Relaxed surfaces of MgPtO3 (R-3)

Miller indices refer to the conventional cell with roughly a = 5.2 Å, c = 13.7 Å. A slab's termination, or an adsorbate's site, needn't be the most stable one. Unless it was free, the lattice is the bulk crystal's, which may come from another functional.

A (11-20) slab (8 Mg, 24 O and 8 Pt atoms), relaxed in r2SCAN:
40
Lattice="5.4885 0 0 0.5627 7.5394 0 0 0 24.1554" pbc="T T F"
O 0.198 1.767 7.123
O 3.76 4.53 7.45
O 2.334 6.828 7.466
Pt 1.632 1.174 8.146
Mg 4.221 2.723 8.124
Mg 1.887 4.84 8.155
Pt 4.099 6.34 8.204
O 3.57 0.754 8.871
O 1.975 3.018 8.947
O 5.828 5.66 9.18
O 3.196 5.62 9.806
O 1.097 0.762 10.016
O 4.87 3.04 10.028
Mg 4.267 1.072 10.729
Pt 1.196 2.585 10.775
Pt 4.832 4.949 10.772
Mg 1.644 6.47 10.795
O 1.131 4.474 11.528
O 5.141 6.776 11.57
O 2.834 1.95 11.8
O 0.191 1.82 12.355
O 3.936 4.533 12.585
O 2.458 6.835 12.627
Pt 1.83 1.185 13.38
Mg 4.248 2.697 13.426
Mg 1.944 4.839 13.36
Pt 4.245 6.36 13.383
O 3.645 0.73 14.127
O 1.929 3.007 14.139
O 5.881 5.689 14.35
O 3.249 5.649 14.975
O 1.051 0.752 15.208
O 4.944 3.016 15.284
Mg 4.293 1.047 16.031
Pt 1.393 2.595 16.009
Pt 4.978 4.969 15.952
Mg 1.702 6.469 16
O 1.255 4.481 16.689
O 5.317 6.779 16.705
O 2.828 2.003 17.032

A (11-20) slab (12 Mg, 36 O and 12 Pt atoms), relaxed in r2SCAN with the first 24 atoms held:
60
Lattice="5.4885 0 0 0.5627 7.5394 0 0 0 29.3549" pbc="T T F"
O 5.147 6.769 11.602
O 2.839 1.901 11.796
O 0.187 1.868 12.36
O 3.93 4.54 12.553
O 2.431 6.834 12.62
Pt 1.823 1.191 13.378
Mg 4.155 2.715 13.378
Mg 1.896 4.825 13.378
Pt 4.229 6.349 13.378
O 3.62 0.706 14.135
O 2.122 2.999 14.202
O 5.865 5.671 14.396
O 3.212 5.638 14.959
O 0.904 0.77 15.153
O 4.894 3.064 15.22
Mg 4.359 1.055 15.977
Pt 1.203 2.579 15.977
Pt 4.848 4.961 15.977
Mg 1.692 6.484 15.977
O 1.157 4.475 16.735
O 5.147 6.769 16.802
O 2.839 1.901 16.995
O 0.187 1.868 17.559
O 3.93 4.54 17.753
O 0.198 1.753 7.122
O 3.772 4.525 7.448
O 2.345 6.821 7.459
Pt 1.637 1.163 8.144
Mg 4.226 2.717 8.123
Mg 1.898 4.835 8.154
Pt 4.111 6.337 8.198
O 3.574 0.747 8.875
O 1.984 3.007 8.943
O 5.844 5.665 9.176
O 3.209 5.623 9.801
O 1.08 0.759 10.014
O 4.882 3.045 10.024
Mg 4.291 1.055 10.726
Pt 1.202 2.583 10.771
Pt 4.844 4.953 10.768
Mg 1.658 6.463 10.797
O 1.14 4.468 11.525
O 2.449 6.841 17.83
Pt 1.823 1.187 18.583
Mg 4.223 2.714 18.629
Mg 1.931 4.846 18.558
Pt 4.233 6.356 18.586
O 3.632 0.724 19.331
O 1.946 3.011 19.341
O 5.868 5.686 19.554
O 3.233 5.645 20.178
O 1.041 0.762 20.412
O 4.94 3.023 20.48
Mg 4.288 1.053 21.232
Pt 1.389 2.606 21.211
Pt 4.966 4.972 21.157
Mg 1.691 6.474 21.201
O 1.243 4.488 21.896
O 5.305 6.784 21.907
O 2.828 2.017 22.233
